Relaxed structures: Pm-3m LaZn(100) on C2/c NdNbO4(110)

7 cells of LaZn(100) on 3 of NdNbO4(110), with [011] along [001]; the film is strained by +2.2% and −3.0% in the plane and +0.6% along its normal. The learned potential PET-MAD placed the film on the substrate, for up to three pairs of terminations. DFT then relaxed up to 6 Å on each side of the interface, with the rest of the substrate held and the rest of the film rigid, and the same atoms of each slab alone.

The interface (28 La, 24 Nb, 24 Nd, 96 O and 28 Zn atoms), relaxed in r2SCAN+rVV10:
200
Lattice="5.1568 0 0 -1.9687 18.7984 0 0 0 48" pbc="T T F"
O 4.138 0.091 7.181
O 1.763 6.357 7.181
O -0.612 12.623 7.181
Nd 0.214 4.492 7.497
Nd 2.995 10.758 7.497
Nd 0.62 17.024 7.497
O 1.102 2.313 7.824
O 3.884 8.579 7.824
O 1.508 14.845 7.824
O 3.747 2.91 8.155
O 1.372 9.176 8.155
O -1.004 15.442 8.155
Nb -0.086 0.986 8.471
Nb 2.696 7.252 8.471
Nb 0.321 13.518 8.471
O 4.016 5.895 8.777
O 1.641 12.161 8.777
O -0.734 18.427 8.777
O 1.361 4.463 9.424
O -1.014 10.729 9.424
O 1.768 16.995 9.424
Nb 2.56 3.004 9.635
Nb 0.185 9.271 9.635
Nb 2.966 15.537 9.635
O 3.965 1.111 10.052
O 1.589 7.377 10.052
O -0.786 13.643 10.052
O 1.43 1.789 10.567
O 4.212 8.055 10.567
O 1.837 14.321 10.567
O 3.68 3.745 10.915
O 1.305 10.011 10.915
O -1.07 16.277 10.915
Nd -0.076 5.798 10.989
Nd 2.706 12.064 10.989
Nd 0.331 18.33 10.989
Nd 4.884 2.151 12.329
Nd 2.509 8.417 12.329
Nd 0.134 14.684 12.329
O 1.12 4.173 12.385
O 3.902 10.439 12.385
O 1.527 16.705 12.385
O 3.446 6.157 12.811
O 1.071 12.424 12.811
O -1.304 18.69 12.811
O 3.243 0.552 13.13
O 0.867 6.818 13.13
O 3.649 13.084 13.13
Nb 2.305 4.854 13.634
Nb -0.07 11.12 13.634
Nb 2.712 17.386 13.634
O 3.491 3.452 13.877
O 1.115 9.718 13.877
O -1.26 15.984 13.877
O 0.917 2.12 14.418
O 3.699 8.386 14.418
O 1.324 14.652 14.418
Nb 2.102 0.719 14.662
Nb -0.273 6.985 14.662
Nb 2.509 13.251 14.662
O 1.165 5.021 15.166
O 3.947 11.287 15.166
O 1.571 17.553 15.166
O 3.743 5.681 15.485
O 1.368 11.947 15.485
O -1.007 18.213 15.485
O 3.287 1.4 15.911
O 0.912 7.666 15.911
O 3.694 13.932 15.911
Nd 4.681 3.421 15.966
Nd 2.305 9.687 15.966
Nd -0.07 15.953 15.966
Nd 2.102 6.05 17.235
Nd -0.273 12.316 17.235
Nd 2.509 18.582 17.235
O 0.714 1.805 17.291
O 3.495 8.071 17.291
O 1.12 14.337 17.291
O 3.039 3.79 17.717
O 0.664 10.056 17.717
O 3.446 16.322 17.717
O 0.461 4.45 18.035
O 3.243 10.716 18.035
O 0.867 16.982 18.035
Nb 1.899 2.486 18.539
Nb -0.476 8.752 18.539
Nb 2.305 15.018 18.539
O 3.084 1.085 18.783
O 0.709 7.351 18.783
O 3.491 13.617 18.783
O 3.292 6.019 19.324
O 0.917 12.285 19.324
O -1.458 18.551 19.324
Nb 4.477 4.617 19.568
Nb 2.102 10.883 19.568
Nb -0.273 17.149 19.568
O 0.758 2.653 20.072
O 3.54 8.919 20.072
O 1.165 15.185 20.072
O 3.337 3.313 20.391
O 0.962 9.579 20.391
O -1.413 15.846 20.391
O 0.503 5.295 20.808
O 3.283 11.564 20.814
O 0.909 17.828 20.814
Nd 4.275 1.049 20.874
Nd 1.896 7.326 20.871
Nd -0.473 13.591 20.873
Nd 1.694 3.672 22.129
Nd -0.671 9.959 22.142
Nd 2.105 16.214 22.138
O 0.669 11.991 22.245
O -1.705 18.234 22.224
O 3.005 5.726 22.252
O 2.635 1.377 22.617
O 0.245 7.7 22.577
O 3.017 13.948 22.573
O 0.067 2.077 22.988
O 2.84 8.392 22.978
O 0.45 14.665 22.973
Nb 1.458 0.128 23.473
Nb 4.232 6.464 23.454
Nb 1.892 12.694 23.459
O 0.176 4.969 23.603
O 3.019 11.235 23.665
O 0.596 17.449 23.669
O 2.824 3.525 24.278
O 0.46 9.868 24.299
O 3.2 16.096 24.309
Nb 4.042 2.119 24.506
Nb 1.687 8.457 24.517
Nb -0.669 14.739 24.522
O 0.19 0.303 24.952
O 2.993 6.673 24.955
O 0.671 12.952 24.96
O 0.381 7.18 25.194
O 3.226 13.432 25.212
O 2.753 0.84 25.256
Nd 1.448 4.959 25.536
Nd -0.862 11.278 25.654
Nd 1.836 17.432 25.686
O -0.076 2.897 25.875
O 2.706 9.284 25.908
O 0.278 15.508 25.968
La 1.255 0.999 27.207
La 4.104 7.512 27.194
La 1.819 13.785 27.171
La 1.74 10.186 28.013
La 4.185 3.564 28.139
La -0.559 15.893 28.421
Zn -0.711 12.526 28.558
Zn 2.088 17.384 28.686
La 1.408 5.527 28.917
Zn 3.674 0.79 29.463
Zn -0.888 10.292 29.565
Zn 1.532 2.61 29.91
Zn 1.565 8.218 30.177
Zn 4.001 5.756 30.33
La -0.745 18.756 31.441
La 1.657 11.144 31.543
La -0.844 13.486 31.602
La 1.838 16.301 31.692
La 4.009 2.76 31.759
La 4.137 8.331 31.794
La 1.463 5.408 31.942
Zn 3.88 0.142 33.543
Zn 1.388 2.827 33.543
Zn 4.054 5.513 33.543
Zn 1.563 8.198 33.543
Zn -0.929 10.884 33.543
Zn 1.737 13.569 33.543
Zn -0.754 16.255 33.543
La 1.301 0.142 35.422
La 3.967 2.827 35.422
La 1.476 5.513 35.422
La 4.141 8.198 35.422
La 1.65 10.884 35.422
La -0.841 13.569 35.422
La 1.824 16.255 35.422
Zn 3.886 0.146 37.296
Zn 1.395 2.831 37.296
Zn 4.061 5.517 37.296
Zn 1.569 8.202 37.296
Zn -0.922 10.888 37.296
Zn 1.744 13.573 37.296
Zn -0.748 16.259 37.296
La 1.305 0.134 39.168
La 3.97 2.819 39.168
La 1.479 5.505 39.168
La 4.144 8.19 39.168
La 1.653 10.876 39.168
La -0.838 13.561 39.168
La 1.827 16.247 39.168
Zn 3.887 0.136 40.85
Zn 1.396 2.821 40.85
Zn 4.061 5.507 40.85
Zn 1.57 8.192 40.85
Zn -0.921 10.878 40.85
Zn 1.744 13.563 40.85
Zn -0.747 16.249 40.85

The strained slab of Pm-3m LaZn(100) alone (28 La and 28 Zn atoms), relaxed in r2SCAN+rVV10:
56
Lattice="5.1568 0 0 -1.9687 18.7984 0 0 0 25.92" pbc="T T F"
La 1.155 0.01 6.614
La 3.82 2.697 6.608
La 1.328 5.382 6.613
La 3.995 8.068 6.606
La 1.505 10.754 6.609
La -0.987 13.437 6.609
La 1.679 16.13 6.613
Zn 3.734 0.015 8.277
Zn 1.245 2.694 8.274
Zn 3.908 5.383 8.274
Zn 1.416 8.071 8.271
Zn -1.074 10.75 8.272
Zn 1.592 13.442 8.272
Zn -0.901 16.118 8.275
La 1.157 0.008 10.174
La 3.823 2.698 10.176
La 1.331 5.383 10.174
La 3.997 8.068 10.174
La 1.505 10.754 10.173
La -0.986 13.436 10.176
La 1.679 16.124 10.175
Zn 3.735 0.011 12.016
Zn 1.244 2.696 12.016
Zn 3.909 5.382 12.016
Zn 1.418 8.068 12.016
Zn -1.073 10.753 12.016
Zn 1.592 13.438 12.016
Zn -0.899 16.124 12.016
La 1.157 0.011 13.895
La 3.822 2.696 13.895
La 1.331 5.382 13.895
La 3.996 8.068 13.895
La 1.505 10.753 13.895
La -0.986 13.438 13.895
La 1.679 16.124 13.895
Zn 3.742 0.015 15.769
Zn 1.25 2.701 15.769
Zn 3.916 5.386 15.769
Zn 1.425 8.072 15.769
Zn -1.067 10.757 15.769
Zn 1.599 13.443 15.769
Zn -0.893 16.128 15.769
La 1.16 0.003 17.64
La 3.825 2.689 17.64
La 1.334 5.374 17.64
La 3.999 8.06 17.64
La 1.508 10.745 17.64
La -0.983 13.431 17.64
La 1.682 16.116 17.64
Zn 3.742 0.005 19.322
Zn 1.251 2.691 19.322
Zn 3.916 5.376 19.322
Zn 1.425 8.062 19.322
Zn -1.066 10.747 19.322
Zn 1.599 13.432 19.322
Zn -0.892 16.118 19.322

The interface (28 La, 24 Nb, 24 Nd, 96 O and 28 Zn atoms), relaxed in r2SCAN+rVV10:
200
Lattice="5.1568 0 0 -1.9687 18.7984 0 0 0 48" pbc="T T F"
O 4.138 0.091 7.223
O 1.763 6.357 7.223
O -0.612 12.623 7.223
Nd 0.214 4.492 7.539
Nd 2.995 10.758 7.539
Nd 0.62 17.024 7.539
O 1.102 2.313 7.866
O 3.884 8.579 7.866
O 1.508 14.845 7.866
O 3.747 2.91 8.197
O 1.372 9.176 8.197
O -1.004 15.442 8.197
Nb -0.086 0.986 8.513
Nb 2.696 7.252 8.513
Nb 0.321 13.518 8.513
O 4.016 5.895 8.819
O 1.641 12.161 8.819
O -0.734 18.427 8.819
O 1.361 4.463 9.466
O -1.014 10.729 9.466
O 1.768 16.995 9.466
Nb 2.56 3.004 9.677
Nb 0.185 9.271 9.677
Nb 2.966 15.537 9.677
O 3.965 1.111 10.094
O 1.589 7.377 10.094
O -0.786 13.643 10.094
O 1.43 1.789 10.608
O 4.212 8.055 10.608
O 1.837 14.321 10.608
O 3.68 3.745 10.956
Nd -0.076 5.798 11.03
O 1.305 10.011 10.956
Nd 2.706 12.064 11.03
O -1.07 16.277 10.956
Nd 0.331 18.33 11.03
Nd 4.884 2.151 12.371
O 1.12 4.173 12.426
Nd 2.509 8.417 12.371
O 3.902 10.439 12.426
Nd 0.134 14.684 12.371
O 1.527 16.705 12.426
O 3.446 6.157 12.853
O 1.071 12.424 12.853
O -1.304 18.69 12.853
O 3.243 0.552 13.171
O 0.867 6.818 13.171
O 3.649 13.084 13.171
Nb 2.305 4.854 13.675
Nb -0.07 11.12 13.675
Nb 2.712 17.386 13.675
O 3.491 3.452 13.919
O 1.115 9.718 13.919
O -1.26 15.984 13.919
O 0.917 2.12 14.46
O 3.699 8.386 14.46
O 1.324 14.652 14.46
Nb 2.102 0.719 14.704
Nb -0.273 6.985 14.704
Nb 2.509 13.251 14.704
O 1.165 5.021 15.208
O 3.947 11.287 15.208
O 1.571 17.553 15.208
O 3.743 5.681 15.527
O 1.368 11.947 15.527
O -1.007 18.213 15.527
O 3.287 1.4 15.953
Nd 4.681 3.421 16.008
O 0.912 7.666 15.953
Nd 2.305 9.687 16.008
O 3.694 13.932 15.953
Nd -0.07 15.953 16.008
O 0.714 1.805 17.332
Nd 2.102 6.05 17.277
O 3.495 8.071 17.332
Nd -0.273 12.316 17.277
O 1.12 14.337 17.332
Nd 2.509 18.582 17.277
O 3.039 3.79 17.759
O 0.664 10.056 17.759
O 3.446 16.322 17.759
O 0.461 4.45 18.077
O 3.243 10.716 18.077
O 0.867 16.982 18.077
Nb 1.899 2.486 18.581
Nb -0.476 8.752 18.581
Nb 2.305 15.018 18.581
O 3.084 1.085 18.825
O 0.709 7.351 18.825
O 3.491 13.617 18.825
O 3.292 6.019 19.366
O 0.917 12.285 19.366
O -1.458 18.551 19.366
Nb 4.477 4.617 19.61
Nb 2.102 10.883 19.61
Nb -0.273 17.149 19.61
O 0.758 2.653 20.114
O 3.54 8.919 20.114
O 1.165 15.185 20.114
O 3.337 3.313 20.432
O 0.962 9.579 20.432
O -1.413 15.846 20.432
Nd 4.27 1.059 20.911
O 0.5 5.289 20.866
Nd 1.901 7.318 20.919
O 3.284 11.568 20.857
Nd -0.489 13.587 20.915
O 0.91 17.825 20.857
Nd 1.707 3.682 22.187
Nd -0.695 9.942 22.182
O 0.692 11.974 22.226
Nd 2.117 16.203 22.185
O 3.066 5.688 22.26
O -1.7 18.244 22.268
O 2.564 1.417 22.575
O 0.2 7.671 22.609
O 3.044 13.952 22.693
O 0.01 2.134 23.046
O 2.763 8.413 22.976
O 0.467 14.637 23.014
Nb 1.495 0.141 23.473
Nb 4.281 6.377 23.506
Nb 1.829 12.697 23.494
O 2.997 11.26 23.726
O 0.688 17.507 23.701
O 0.23 4.883 23.754
O 0.396 9.85 24.345
O 3.252 16.125 24.336
O 2.817 3.554 24.388
Nb 1.658 8.442 24.539
Nb 4.123 2.226 24.628
Nb -0.652 14.716 24.583
O 3.034 6.598 24.917
O 0.594 12.867 24.926
O 0.325 0.379 24.994
O 0.482 7.099 25.22
O 2.894 0.878 25.257
O 3.262 13.465 25.429
Nd 1.526 5.031 25.704
Nd -0.95 11.218 25.686
Nd 1.933 17.471 25.695
O 2.684 9.246 25.853
O 0.349 15.614 25.851
O -0.086 2.983 26.062
Zn 1.571 0.957 26.841
Zn 2.714 14.014 27.344
Zn 4.245 6.221 27.476
Zn 2.975 8.573 27.729
Zn -0.42 16.29 27.755
Zn 2.927 18.668 28.325
Zn -0.097 10.442 28.431
La 4.72 3.035 28.466
La 0.022 13.5 29.528
La 2.248 0.136 29.733
La 2.248 5.609 29.705
La 2.507 11 29.761
La 2.523 15.96 29.751
La -0.18 7.955 29.945
Zn 2.119 2.932 31.317
Zn -0.306 5.015 31.337
Zn 4.809 0.014 31.416
Zn -0.103 10.743 31.479
Zn 2.597 13.492 31.605
Zn -0.025 16.157 31.587
Zn 2.409 8.256 31.652
La 2.121 0.05 33.416
La 4.786 2.736 33.416
La 2.295 5.421 33.416
La -0.196 8.107 33.416
La 2.469 10.792 33.416
La -0.022 13.478 33.416
La 2.643 16.163 33.416
Zn 4.699 0.05 35.295
Zn 2.208 2.736 35.295
Zn -0.283 5.421 35.295
Zn 2.382 8.107 35.295
Zn -0.109 10.792 35.295
Zn 2.556 13.478 35.295
Zn 0.065 16.163 35.295
La 2.119 0.048 37.103
La 4.784 2.733 37.103
La 2.293 5.418 37.103
La -0.198 8.104 37.103
La 2.467 10.79 37.103
La -0.024 13.475 37.103
La 2.641 16.16 37.103
Zn 4.699 0.046 39.044
Zn 2.208 2.731 39.044
Zn -0.283 5.417 39.044
Zn 2.382 8.102 39.044
Zn -0.109 10.788 39.044
Zn 2.557 13.473 39.044
Zn 0.065 16.159 39.044
La 2.119 0.039 40.721
La 4.785 2.725 40.721
La 2.294 5.41 40.721
La -0.198 8.096 40.721
La 2.468 10.781 40.721
La -0.023 13.466 40.721
La 2.642 16.152 40.721

The strained slab of Pm-3m LaZn(100) alone (28 La and 28 Zn atoms), relaxed in r2SCAN+rVV10:
56
Lattice="5.1568 0 0 -1.9687 18.7984 0 0 0 25.92" pbc="T T F"
Zn -0.381 5.824 6.419
Zn -0.149 10.579 6.402
Zn 4.609 0.463 6.515
Zn 2.178 2.435 6.507
Zn 2.339 8.107 6.539
Zn 2.474 13.854 6.507
Zn 0.036 15.844 6.504
La 4.745 2.944 8.23
La -0.094 13.376 8.231
La 2.213 5.425 8.278
La -0.249 8.183 8.333
La 2.426 10.872 8.288
La 2.605 16.318 8.281
La 0.072 18.782 8.276
Zn 4.621 0.295 10.102
Zn 2.165 2.647 10.104
Zn 2.486 13.648 10.113
Zn 0.022 16.023 10.109
Zn -0.356 5.554 10.167
Zn 2.329 8.131 10.174
Zn -0.162 10.799 10.181
La 2.062 0.101 12.045
La 4.727 2.786 12.045
La 2.236 5.472 12.045
La -0.256 8.157 12.045
La 2.41 10.843 12.045
La -0.081 13.528 12.045
La 2.584 16.214 12.045
Zn 4.64 0.101 13.924
Zn 2.149 2.786 13.924
Zn -0.343 5.472 13.924
Zn 2.323 8.157 13.924
Zn -0.168 10.843 13.924
Zn 2.497 13.528 13.924
Zn 0.006 16.214 13.924
La 2.059 0.098 15.733
La 4.725 2.784 15.733
La 2.234 5.469 15.733
La -0.258 8.155 15.733
La 2.408 10.84 15.733
La -0.083 13.526 15.733
La 2.582 16.211 15.733
Zn 4.64 0.096 17.674
Zn 2.149 2.782 17.674
Zn -0.342 5.467 17.674
Zn 2.323 8.153 17.674
Zn -0.168 10.838 17.674
Zn 2.497 13.524 17.674
Zn 0.006 16.209 17.674
La 2.06 0.09 19.35
La 4.726 2.775 19.35
La 2.235 5.461 19.35
La -0.257 8.146 19.35
La 2.409 10.832 19.35
La -0.083 13.517 19.35
La 2.583 16.203 19.35
